Relaxed structures from a DFT study of Co on Ge's site in Ge (Fd-3m)

They can include metastable forms and reference structures, such as a clean host or a free molecule. Learned potentials proposed many of the starting structures, and made any amorphous part.

A periodic cell (CoGe255, charge -2, net moment 3 μB), relaxed in r2SCAN:
256
Lattice="-11.3521 11.3521 11.3521 11.3521 -11.3521 11.3521 11.3521 11.3521 -11.3521" pbc="T T T"
Ge 7.097 7.094 -7.094
Ge 12.773 7.093 -7.085
Ge 9.929 9.936 -7.094
Ge 5.675 8.514 -5.676
Ge 11.349 8.516 -5.68
Ge 8.51 11.355 -5.676
Ge 5.675 14.19 -5.676
Ge 12.798 4.256 -4.258
Ge 9.938 7.093 -4.256
Ge 15.609 7.067 -4.258
Ge 7.094 9.934 -4.254
Ge 12.772 9.928 -4.256
Ge 4.258 12.773 -4.253
Ge 7.093 15.607 -4.253
Ge 5.676 5.673 -2.841
Ge 11.363 5.667 -2.846
Ge 2.839 8.516 -2.835
Ge 8.516 8.512 -2.839
Ge 14.198 8.502 -2.846
Ge 5.677 11.354 -2.832
Ge 2.839 14.192 -2.832
Ge 8.512 14.188 -2.832
Ge 5.674 17.027 -2.832
Ge 7.097 1.42 -1.419
Ge 12.773 1.429 -1.421
Ge 4.254 4.256 -1.419
Ge 9.938 4.258 -1.42
Ge 15.609 4.256 -1.446
Ge 7.093 7.092 -1.422
Ge 12.774 7.092 -1.422
Ge 4.255 9.935 -1.413
Ge 9.931 9.934 -1.417
Ge 1.42 12.77 -1.413
Ge 7.092 12.774 -1.407
Ge 4.259 15.607 -1.407
Ge 1.42 18.446 -1.417
Ge 2.835 0.001 -0.002
Ge 8.512 -0.003 0.003
Ge 0.001 2.843 0.002
Ge 5.675 2.838 0
Ge 11.349 2.833 0.002
Ge 17.028 2.838 -0.019
Ge 2.839 5.679 0.003
Ge 8.516 5.675 -0.002
Ge 14.198 5.667 -0.011
Ge 0.002 8.517 0.003
Ge 5.68 8.512 -0.002
Ge 11.354 8.511 -0.002
Ge 2.846 11.361 0.012
Ge 8.515 11.35 0.007
Ge 5.675 14.19 0.02
Ge 2.836 17.03 0.007
Ge 1.42 -1.421 1.421
Ge 12.772 -1.418 1.418
Ge 4.257 1.417 1.42
Ge 9.929 1.42 1.423
Ge 15.611 1.421 1.408
Ge 21.283 1.418 1.414
Ge 1.422 4.256 1.423
Ge 7.094 4.259 1.42
Ge 12.772 4.258 1.414
Ge 18.444 4.255 1.408
Ge 4.255 7.1 1.421
Ge 9.931 7.097 1.421
Ge 15.607 7.093 1.414
Ge 1.421 9.936 1.422
Ge 7.085 9.935 1.422
Ge -1.414 12.77 1.421
Ge 4.257 12.772 1.447
Ge 1.421 15.599 1.422
Ge 7.094 15.608 1.447
Ge -1.418 18.446 1.421
Ge 14.187 -2.84 2.84
Ge 19.864 -2.836 2.836
Ge -0.003 0.001 2.836
Ge 5.674 -0.006 2.84
Ge 11.349 -0.003 2.84
Ge 17.026 0.002 2.833
Ge 2.841 2.839 2.842
Ge 8.51 2.837 2.842
Ge 14.191 2.836 2.833
Ge 0.002 5.679 2.84
Ge 5.677 5.682 2.84
Ge 11.354 5.675 2.836
Ge -2.836 8.516 2.84
Ge 2.846 8.526 2.847
Ge 8.515 8.521 2.837
Ge 0.011 11.361 2.847
Ge 11.345 11.35 2.837
Ge -2.833 14.192 2.84
Ge 0.006 17.03 2.837
Ge 2.836 19.86 2.837
Ge 5.712 11.375 2.861
Ge 2.86 14.227 2.861
Ge 8.491 14.153 2.861
Ge 5.638 17.006 2.861
Ge 4.259 -1.43 4.26
Ge 9.931 -1.424 4.256
Ge 15.609 -1.418 4.255
Ge 1.419 1.417 4.258
Ge 7.093 1.416 4.259
Ge 12.771 1.42 4.255
Ge 18.445 1.421 4.254
Ge -1.42 4.256 4.255
Ge 4.258 4.26 4.259
Ge 9.932 4.259 4.258
Ge 15.61 4.255 4.254
Ge 1.42 7.1 4.256
Ge 7.092 7.106 4.26
Ge 12.774 7.092 4.259
Ge -1.414 9.935 4.256
Ge 9.93 9.935 4.267
Ge 4.257 9.961 4.258
Ge -4.254 12.773 4.259
Ge 1.446 12.772 4.258
Ge 7.013 12.852 4.339
Ge 4.338 15.528 4.339
Ge -1.408 15.607 4.26
Ge 8.491 11.374 5.639
Ge 2.86 17.006 5.639
Ge 8.491 -5.699 5.713
Ge 14.184 -5.678 5.678
Ge 5.675 -2.858 5.676
Ge 11.354 -2.836 5.681
Ge 2.839 -0.006 5.675
Ge 8.512 -0.006 5.678
Ge 14.193 0.003 5.677
Ge -0.001 2.838 5.676
Ge 5.675 2.838 5.676
Ge 11.352 2.838 5.676
Ge -2.842 5.673 5.677
Ge 2.839 5.682 5.678
Ge 8.512 5.682 5.675
Ge 14.193 5.673 5.676
Ge -5.677 8.514 5.676
Ge -0.003 8.512 5.681
Ge 5.675 8.534 5.676
Ge 11.354 8.512 5.672
Ge -2.833 11.354 5.678
Ge 2.86 11.374 5.713
Ge -5.677 14.19 5.676
Ge 0.019 14.19 5.676
Co 5.675 14.19 5.677
Ge -2.833 17.027 5.675
Ge 4.338 12.852 7.014
Ge 7.013 15.528 7.014
Ge 9.93 -4.259 7.086
Ge 15.606 -4.258 7.095
Ge 7.092 -1.43 7.093
Ge 12.774 -1.416 7.094
Ge -1.42 1.42 7.098
Ge 4.258 1.416 7.094
Ge 9.932 1.417 7.095
Ge 1.419 4.259 7.095
Ge 7.093 4.26 7.094
Ge 12.771 4.256 7.098
Ge -7.095 7.094 7.098
Ge -1.423 7.092 7.094
Ge 4.259 7.106 7.093
Ge 9.931 7.1 7.097
Ge -4.255 9.934 7.095
Ge 1.421 9.935 7.086
Ge 12.765 9.935 7.097
Ge 7.094 9.961 7.095
Ge -1.408 12.774 7.093
Ge 9.905 12.772 7.095
Ge -4.254 15.607 7.094
Ge 8.491 -8.477 8.492
Ge 14.184 -8.512 8.513
Ge 5.712 -5.698 8.492
Ge 11.345 -5.674 8.516
Ge 8.515 -2.845 8.516
Ge 0.002 -0.003 8.513
Ge 5.677 -0.006 8.513
Ge 11.354 0.001 8.517
Ge 2.841 2.837 8.511
Ge 8.51 2.839 8.511
Ge -0.003 5.675 8.517
Ge 5.674 5.682 8.513
Ge 11.349 5.679 8.513
Ge -2.84 8.512 8.517
Ge 2.836 8.521 8.516
Ge 8.505 8.526 8.506
Ge -5.677 11.355 8.511
Ge 0.006 11.35 8.516
Ge 5.638 11.374 8.492
Ge 11.34 11.361 8.506
Ge -2.833 14.188 8.513
Ge 2.86 14.153 8.492
Ge 9.93 -7.105 9.931
Ge 7.085 -4.259 9.931
Ge 12.769 -4.258 9.932
Ge 4.255 -1.424 9.932
Ge 9.931 -1.421 9.932
Ge 1.422 1.42 9.93
Ge 7.094 1.417 9.933
Ge -1.421 4.258 9.939
Ge 4.257 4.259 9.933
Ge 9.929 4.256 9.93
Ge -4.257 7.093 9.939
Ge 1.42 7.097 9.932
Ge 7.096 7.1 9.932
Ge -7.095 9.936 9.93
Ge -1.418 9.934 9.932
Ge 4.266 9.935 9.931
Ge 9.929 9.936 9.93
Ge 7.094 12.772 9.906
Ge 8.515 -5.674 11.346
Ge 11.349 8.517 11.35
Ge 2.836 11.35 11.346
Ge 8.505 11.361 11.341
Ge 5.68 -2.836 11.355
Ge 2.839 -0.003 11.35
Ge 8.516 0.001 11.355
Ge 0.001 2.833 11.35
Ge 5.675 2.838 11.352
Ge 11.349 2.843 11.351
Ge -2.847 5.667 11.364
Ge 2.835 5.675 11.355
Ge 8.512 5.679 11.35
Ge -5.681 8.516 11.35
Ge -0.003 8.511 11.355
Ge 5.671 8.512 11.355
Ge 9.931 -4.258 12.77
Ge 1.417 -1.418 12.773
Ge 7.093 -1.416 12.775
Ge -1.422 1.429 12.774
Ge 4.254 1.42 12.772
Ge 1.413 4.258 12.773
Ge 7.097 4.256 12.772
Ge -7.086 7.093 12.774
Ge -1.423 7.092 12.775
Ge 4.258 7.092 12.775
Ge -4.257 9.928 12.773
Ge 7.096 9.935 12.766
Ge 8.512 -8.512 14.185
Ge 5.677 -5.678 14.185
Ge 2.839 -2.84 14.188
Ge 5.676 0.003 14.194
Ge 2.832 2.836 14.192
Ge -0.012 5.667 14.199
Ge 5.675 5.673 14.194
Ge -2.847 8.502 14.199
Ge 7.094 -4.258 15.607
Ge 4.254 -1.418 15.61
Ge 1.407 1.421 15.612
Ge -1.447 4.256 15.61
Ge 4.253 4.255 15.611
Ge -4.259 7.067 15.61
Ge 1.413 7.093 15.608
Ge 2.832 0.002 17.027
Ge -0.021 2.838 17.029
Ge 4.253 1.421 18.446
Ge 1.407 4.255 18.445
Ge 2.835 -2.836 19.865
Ge 1.413 1.418 21.284

The perfect supercell (Ge256), relaxed in HSEsol:
256
Lattice="-11.2702 11.2702 11.2702 11.2702 -11.2702 11.2702 11.2702 11.2702 -11.2702" pbc="T T T"
Ge 8.452 8.453 -8.452
Ge 7.043 7.044 -7.044
Ge 12.678 7.044 -7.044
Ge 9.861 9.861 -7.044
Ge 7.043 12.679 -7.044
Ge 8.452 5.635 -5.635
Ge 14.087 5.635 -5.635
Ge 5.634 8.453 -5.635
Ge 11.27 8.453 -5.635
Ge 8.452 11.27 -5.635
Ge 5.634 14.088 -5.635
Ge 7.043 4.226 -4.226
Ge 12.678 4.226 -4.226
Ge 4.226 7.044 -4.226
Ge 9.861 7.044 -4.226
Ge 7.043 9.861 -4.226
Ge 4.226 12.679 -4.226
Ge 2.817 2.818 -2.817
Ge 8.452 2.818 -2.817
Ge 14.087 2.818 -2.817
Ge 5.634 5.635 -2.817
Ge 11.27 5.635 -2.817
Ge 2.817 8.453 -2.817
Ge 8.452 8.453 -2.817
Ge 5.635 11.27 -2.817
Ge 2.817 14.088 -2.817
Ge 1.408 1.409 -1.409
Ge 7.043 1.409 -1.409
Ge 12.678 1.409 -1.409
Ge 18.313 1.409 -1.409
Ge 4.226 4.226 -1.408
Ge 9.861 4.226 -1.408
Ge 15.496 4.226 -1.409
Ge 1.408 7.044 -1.409
Ge 7.043 7.044 -1.409
Ge 12.678 7.044 -1.409
Ge 4.226 9.861 -1.409
Ge 9.861 9.862 -1.409
Ge 1.408 12.679 -1.409
Ge 7.043 12.679 -1.409
Ge 4.226 15.497 -1.408
Ge 1.408 18.314 -1.409
Ge 2.817 0 0
Ge 8.452 0 0
Ge 14.087 0 0
Ge 19.722 0 0
Ge -0.001 2.818 0
Ge 5.634 2.818 0
Ge 11.27 2.817 0
Ge 16.905 2.818 0
Ge 2.817 5.635 0
Ge 8.452 5.635 0
Ge 14.087 5.635 0
Ge -0.001 8.453 0
Ge 5.635 8.453 0
Ge 11.27 8.453 0
Ge 2.817 11.27 0
Ge 8.452 11.27 0
Ge -0.001 14.088 0
Ge 5.635 14.088 0
Ge 2.817 16.905 0
Ge -0.001 19.723 0
Ge 1.408 -1.409 1.409
Ge 7.043 -1.409 1.409
Ge 12.678 -1.409 1.409
Ge 18.313 -1.409 1.409
Ge -1.409 1.409 1.409
Ge 4.226 1.409 1.409
Ge 9.861 1.409 1.409
Ge 15.496 1.409 1.409
Ge 1.408 4.226 1.409
Ge 7.043 4.226 1.409
Ge 12.678 4.226 1.409
Ge -1.409 7.044 1.409
Ge 4.226 7.044 1.409
Ge 9.861 7.044 1.409
Ge 1.408 9.861 1.409
Ge 7.043 9.861 1.409
Ge -1.409 12.679 1.409
Ge 4.226 12.679 1.409
Ge 1.408 15.496 1.409
Ge -1.409 18.314 1.409
Ge 2.817 -2.818 2.818
Ge 8.452 -2.818 2.818
Ge 14.087 -2.818 2.818
Ge -0.001 0 2.818
Ge 5.634 0 2.818
Ge 11.27 0 2.818
Ge 16.905 0 2.818
Ge -2.818 2.818 2.818
Ge 2.817 2.818 2.818
Ge 8.452 2.817 2.818
Ge 14.087 2.818 2.818
Ge -0.001 5.635 2.818
Ge 5.635 5.635 2.818
Ge 11.27 5.635 2.818
Ge -2.818 8.453 2.818
Ge 2.817 8.453 2.818
Ge 8.452 8.453 2.818
Ge -0.001 11.27 2.818
Ge 5.634 11.27 2.818
Ge -2.818 14.088 2.818
Ge 2.817 14.088 2.818
Ge -0.001 16.905 2.818
Ge 7.043 -4.226 4.226
Ge 12.678 -4.226 4.227
Ge 4.226 -1.409 4.227
Ge 9.861 -1.409 4.227
Ge 15.496 -1.409 4.227
Ge 1.408 1.409 4.226
Ge 7.043 1.409 4.227
Ge 12.678 1.409 4.226
Ge -1.409 4.226 4.227
Ge 4.226 4.226 4.227
Ge 9.861 4.226 4.227
Ge 15.496 4.226 4.227
Ge -4.227 7.044 4.227
Ge 1.408 7.044 4.226
Ge 7.043 7.044 4.227
Ge 12.678 7.044 4.226
Ge -1.409 9.861 4.227
Ge 4.226 9.861 4.227
Ge 9.861 9.861 4.227
Ge -4.227 12.679 4.226
Ge 1.408 12.679 4.227
Ge 7.043 12.679 4.227
Ge -1.409 15.496 4.227
Ge 4.226 15.496 4.227
Ge 8.452 -5.635 5.635
Ge 14.087 -5.635 5.635
Ge 5.635 -2.818 5.635
Ge 11.27 -2.818 5.635
Ge 2.817 0 5.635
Ge 8.452 0 5.635
Ge 14.087 0 5.635
Ge -0.001 2.818 5.635
Ge 5.635 2.818 5.635
Ge 11.27 2.818 5.635
Ge -2.818 5.635 5.635
Ge 2.817 5.635 5.635
Ge 8.452 5.635 5.635
Ge 14.087 5.635 5.635
Ge -5.636 8.453 5.635
Ge -0.001 8.453 5.635
Ge 5.635 8.453 5.635
Ge 11.27 8.453 5.635
Ge -2.818 11.27 5.635
Ge 2.817 11.27 5.635
Ge 8.452 11.27 5.635
Ge -5.636 14.088 5.635
Ge -0.001 14.088 5.635
Ge 5.634 14.088 5.635
Ge 7.043 -7.044 7.044
Ge 12.678 -7.044 7.044
Ge 4.226 -4.226 7.044
Ge 9.861 -4.226 7.044
Ge 1.408 -1.409 7.044
Ge 7.043 -1.409 7.044
Ge 12.678 -1.409 7.044
Ge -1.409 1.409 7.044
Ge 4.226 1.409 7.044
Ge 9.861 1.409 7.044
Ge -4.227 4.226 7.044
Ge 1.408 4.226 7.044
Ge 7.043 4.226 7.044
Ge 12.678 4.226 7.044
Ge -7.044 7.044 7.044
Ge -1.409 7.044 7.044
Ge 4.226 7.044 7.044
Ge 9.861 7.044 7.044
Ge -4.227 9.861 7.044
Ge 1.408 9.861 7.044
Ge 7.043 9.861 7.044
Ge -7.044 12.679 7.044
Ge -1.409 12.679 7.044
Ge 4.226 12.679 7.044
Ge 8.452 -8.453 8.453
Ge 5.635 -5.635 8.453
Ge 11.27 -5.635 8.453
Ge 2.817 -2.818 8.453
Ge 8.452 -2.818 8.453
Ge -0.001 0 8.453
Ge 5.634 0 8.453
Ge 11.27 0 8.453
Ge -2.818 2.818 8.453
Ge 2.817 2.818 8.453
Ge 8.452 2.817 8.453
Ge -5.636 5.635 8.453
Ge -0.001 5.635 8.453
Ge 5.634 5.635 8.453
Ge 11.27 5.635 8.453
Ge -8.453 8.453 8.453
Ge -2.818 8.453 8.453
Ge 2.817 8.453 8.453
Ge 8.452 8.453 8.453
Ge -5.636 11.27 8.453
Ge -0.001 11.27 8.453
Ge 5.634 11.27 8.453
Ge 9.861 -7.044 9.862
Ge 7.043 -4.226 9.862
Ge 4.226 -1.409 9.862
Ge 9.861 -1.409 9.862
Ge 1.408 1.409 9.862
Ge 7.043 1.409 9.862
Ge -1.409 4.226 9.862
Ge 4.226 4.226 9.862
Ge 9.861 4.226 9.862
Ge -4.227 7.044 9.862
Ge 1.408 7.044 9.862
Ge 7.043 7.044 9.862
Ge -7.044 9.861 9.862
Ge -1.409 9.861 9.862
Ge 4.226 9.861 9.862
Ge 9.861 9.861 9.862
Ge 8.452 -5.635 11.27
Ge 5.634 -2.818 11.27
Ge 2.817 0 11.27
Ge 8.452 0 11.27
Ge -0.001 2.818 11.27
Ge 5.634 2.818 11.27
Ge -2.818 5.635 11.27
Ge 2.817 5.635 11.27
Ge 8.452 5.635 11.27
Ge -5.636 8.453 11.27
Ge -0.001 8.453 11.27
Ge 5.634 8.453 11.27
Ge 7.043 -7.044 12.679
Ge 4.226 -4.226 12.679
Ge 1.408 -1.409 12.679
Ge 7.043 -1.409 12.679
Ge -1.409 1.409 12.679
Ge 4.226 1.409 12.679
Ge -4.227 4.226 12.679
Ge 1.408 4.226 12.679
Ge 7.043 4.226 12.679
Ge -7.044 7.044 12.679
Ge -1.409 7.044 12.679
Ge 4.226 7.044 12.679
Ge 5.635 -5.635 14.088
Ge 2.817 -2.818 14.088
Ge -0.001 0 14.088
Ge 5.635 0 14.088
Ge -2.818 2.818 14.088
Ge 2.817 2.818 14.088
Ge -5.636 5.635 14.088
Ge -0.001 5.635 14.088
Ge 5.634 5.635 14.088
Ge 4.226 -1.409 15.497
Ge 1.408 1.409 15.497
Ge -1.409 4.226 15.497
Ge 4.226 4.226 15.497
Ge 2.817 0 16.905
Ge -0.001 2.818 16.905
Ge 1.408 -1.409 18.314
Ge -1.409 1.409 18.314
Ge -0.001 0 19.723

A periodic cell (CoGe255, charge -2, net moment 3 μB), relaxed in HSEsol:
256
Lattice="-11.2702 11.2702 11.2702 11.2702 -11.2702 11.2702 11.2702 11.2702 -11.2702" pbc="T T T"
Ge 7.045 7.043 -7.043
Ge 12.675 7.047 -7.033
Ge 9.855 9.867 -7.043
Ge 5.634 8.453 -5.635
Ge 11.264 8.458 -5.639
Ge 8.448 11.275 -5.635
Ge 5.634 14.088 -5.635
Ge 9.866 7.042 -4.225
Ge 15.497 7.016 -4.228
Ge 7.043 9.862 -4.224
Ge 12.68 9.856 -4.225
Ge 4.228 12.681 -4.223
Ge 7.041 15.494 -4.223
Ge 5.635 5.631 -2.821
Ge 11.282 5.626 -2.826
Ge 14.097 8.44 -2.826
Ge 2.818 8.455 -2.814
Ge 8.455 8.45 -2.818
Ge 5.636 11.272 -2.811
Ge 2.818 14.089 -2.811
Ge 8.451 14.086 -2.812
Ge 5.633 16.904 -2.812
Ge 7.045 1.409 -1.409
Ge 12.675 1.419 -1.405
Ge 4.224 4.226 -1.409
Ge 9.866 4.228 -1.41
Ge 15.498 4.225 -1.436
Ge 7.042 7.039 -1.414
Ge 12.681 7.041 -1.411
Ge 4.224 9.863 -1.403
Ge 9.86 9.863 -1.407
Ge 1.41 12.678 -1.403
Ge 7.041 12.681 -1.398
Ge 4.228 15.494 -1.398
Ge 1.409 18.313 -1.407
Ge 2.814 0.001 -0.002
Ge 8.451 -0.003 0.003
Ge 0.005 2.822 0.006
Ge 5.634 2.818 0
Ge 11.264 2.813 0.006
Ge 16.905 2.817 -0.019
Ge 2.818 5.638 0.003
Ge 8.455 5.634 -0.002
Ge 14.096 5.626 -0.012
Ge 5.639 8.447 -0.005
Ge 11.273 8.45 -0.003
Ge 0.002 8.456 0.003
Ge 2.826 11.279 0.013
Ge 8.454 11.268 0.007
Ge 5.634 14.088 0.02
Ge 2.815 16.907 0.007
Ge 1.409 -1.411 1.41
Ge 12.679 -1.408 1.407
Ge 4.226 1.407 1.41
Ge 9.855 1.41 1.414
Ge 15.498 1.411 1.398
Ge 21.129 1.407 1.404
Ge 1.413 4.225 1.414
Ge 7.043 4.228 1.41
Ge 12.68 4.228 1.404
Ge 18.311 4.224 1.398
Ge 4.224 7.049 1.411
Ge 9.86 7.046 1.41
Ge 15.494 7.042 1.404
Ge 1.411 9.864 1.412
Ge 7.033 9.858 1.406
Ge -1.404 12.677 1.411
Ge 4.227 12.681 1.437
Ge 1.405 15.486 1.406
Ge 7.042 15.495 1.437
Ge -1.408 18.313 1.41
Ge 14.084 -2.82 2.819
Ge 19.721 -2.815 2.815
Ge -0.003 0.001 2.815
Ge 5.633 -0.006 2.819
Ge 11.267 -0.003 2.819
Ge 16.903 0.001 2.812
Ge 2.821 2.818 2.822
Ge 8.448 2.817 2.822
Ge 14.089 2.816 2.812
Ge 0.002 5.638 2.819
Ge 5.636 5.641 2.819
Ge 11.272 5.634 2.815
Ge -2.815 8.455 2.819
Ge 2.826 8.465 2.827
Ge 8.454 8.459 2.816
Ge 0.012 11.279 2.827
Ge 5.674 11.285 2.833
Ge 11.263 11.268 2.816
Ge 8.437 14.049 2.833
Ge -2.812 14.089 2.819
Ge 2.832 14.127 2.833
Ge 0.006 16.907 2.816
Ge 5.595 16.89 2.833
Ge 2.815 19.717 2.816
Ge 4.228 -1.42 4.229
Ge 9.859 -1.414 4.225
Ge 15.496 -1.408 4.225
Ge 1.409 1.407 4.227
Ge 7.041 1.405 4.229
Ge 12.679 1.409 4.225
Ge 18.311 1.411 4.223
Ge -1.41 4.226 4.225
Ge 4.228 4.23 4.229
Ge 9.86 4.228 4.227
Ge 15.498 4.224 4.223
Ge 1.41 7.049 4.225
Ge 12.684 7.039 4.228
Ge 7.041 7.055 4.229
Ge -1.404 9.863 4.225
Ge 4.227 9.889 4.228
Ge 9.864 9.858 4.237
Ge -4.224 12.681 4.229
Ge 1.436 12.681 4.228
Ge -1.399 15.494 4.229
Ge 6.986 12.736 4.284
Ge 4.283 15.439 4.284
Ge 14.081 -5.637 5.637
Ge 5.634 -2.837 5.635
Ge 11.275 -2.812 5.64
Ge 2.818 -0.006 5.634
Ge 8.451 -0.006 5.637
Ge 14.091 0.004 5.636
Ge -0.001 2.818 5.636
Ge 5.634 2.818 5.636
Ge 11.27 2.817 5.636
Ge -2.823 5.631 5.636
Ge 2.818 5.641 5.637
Ge 8.451 5.641 5.634
Ge 14.092 5.631 5.635
Ge -0.006 8.447 5.64
Ge 11.275 8.447 5.631
Ge -5.636 8.453 5.635
Ge 5.634 8.472 5.636
Ge -2.812 11.272 5.637
Ge 8.437 11.285 5.596
Ge -5.636 14.088 5.636
Ge 0.019 14.088 5.636
Co 5.634 14.088 5.636
Ge -2.812 16.904 5.634
Ge 2.832 16.891 5.596
Ge 8.437 -5.65 5.675
Ge 2.832 11.285 5.675
Ge 9.864 -4.223 7.034
Ge 15.494 -4.227 7.044
Ge 7.041 -1.42 7.042
Ge 12.684 -1.404 7.043
Ge -1.41 1.409 7.046
Ge 4.228 1.405 7.042
Ge 9.86 1.406 7.044
Ge 1.409 4.229 7.044
Ge 7.041 4.23 7.042
Ge 12.679 4.226 7.046
Ge -7.044 7.043 7.046
Ge -1.415 7.039 7.043
Ge 9.859 7.049 7.046
Ge 4.228 7.055 7.042
Ge -4.225 9.862 7.044
Ge 1.405 9.858 7.034
Ge 7.042 9.889 7.043
Ge 12.673 9.863 7.046
Ge -1.399 12.681 7.042
Ge 4.283 12.736 6.987
Ge 9.833 12.681 7.043
Ge 6.986 15.439 6.987
Ge -4.224 15.494 7.042
Ge 1.436 15.495 7.043
Ge 8.437 -8.413 8.438
Ge 5.674 -5.65 8.438
Ge 2.821 2.817 8.449
Ge 8.448 2.818 8.449
Ge 8.443 8.465 8.444
Ge -5.636 11.275 8.449
Ge 5.595 11.285 8.438
Ge 11.257 11.279 8.444
Ge 2.832 14.049 8.438
Ge 14.081 -8.451 8.452
Ge 11.263 -5.633 8.455
Ge 8.454 -2.824 8.455
Ge 0.002 -0.003 8.452
Ge 5.636 -0.006 8.452
Ge 11.272 0.001 8.456
Ge -0.003 5.634 8.456
Ge 5.633 5.641 8.452
Ge 11.267 5.638 8.452
Ge -2.819 8.45 8.456
Ge 2.815 8.459 8.455
Ge 0.006 11.268 8.455
Ge -2.812 14.086 8.452
Ge 7.042 12.681 9.834
Ge 9.864 -7.054 9.865
Ge 7.033 -4.223 9.865
Ge 12.677 -4.228 9.861
Ge 4.224 -1.414 9.86
Ge 9.86 -1.411 9.861
Ge 1.413 1.41 9.857
Ge 7.043 1.407 9.861
Ge -1.411 4.228 9.867
Ge 4.226 4.228 9.861
Ge 9.856 4.225 9.857
Ge -4.226 7.042 9.867
Ge 1.409 7.046 9.861
Ge 7.045 7.049 9.86
Ge -7.044 9.867 9.857
Ge -1.408 9.863 9.861
Ge 4.236 9.858 9.865
Ge 9.858 9.864 9.859
Ge 8.454 -5.633 11.264
Ge 5.639 -2.812 11.276
Ge 2.818 -0.003 11.268
Ge 8.455 0.001 11.273
Ge 0.005 2.813 11.265
Ge 5.634 2.817 11.271
Ge 11.264 2.822 11.265
Ge -2.827 5.626 11.283
Ge 2.814 5.634 11.273
Ge 8.451 5.638 11.268
Ge -0.004 8.45 11.274
Ge 5.63 8.447 11.276
Ge -5.64 8.458 11.265
Ge 11.267 8.456 11.268
Ge 2.815 11.268 11.264
Ge 8.443 11.279 11.258
Ge 9.86 -4.228 12.678
Ge 1.406 -1.408 12.68
Ge 7.042 -1.404 12.685
Ge -1.406 1.419 12.676
Ge 4.224 1.409 12.68
Ge 1.403 4.228 12.681
Ge 7.045 4.226 12.68
Ge -7.034 7.047 12.676
Ge -1.412 7.041 12.682
Ge 4.227 7.039 12.685
Ge -4.226 9.856 12.681
Ge 7.045 9.863 12.674
Ge 8.451 -8.451 14.082
Ge 5.636 -5.637 14.082
Ge 2.818 -2.82 14.085
Ge 5.635 0.004 14.093
Ge 2.811 2.816 14.09
Ge -0.013 5.626 14.097
Ge 5.634 5.631 14.093
Ge -2.827 8.44 14.097
Ge 7.043 -4.227 15.495
Ge 4.224 -1.408 15.497
Ge 1.397 1.411 15.499
Ge -1.437 4.225 15.498
Ge 4.222 4.224 15.499
Ge -4.229 7.016 15.498
Ge 1.403 7.042 15.496
Ge 2.811 0.001 16.904
Ge -0.02 2.818 16.906
Ge 4.222 1.411 18.312
Ge 1.397 4.224 18.312
Ge 2.814 -2.815 19.722
Ge 1.403 1.407 21.13
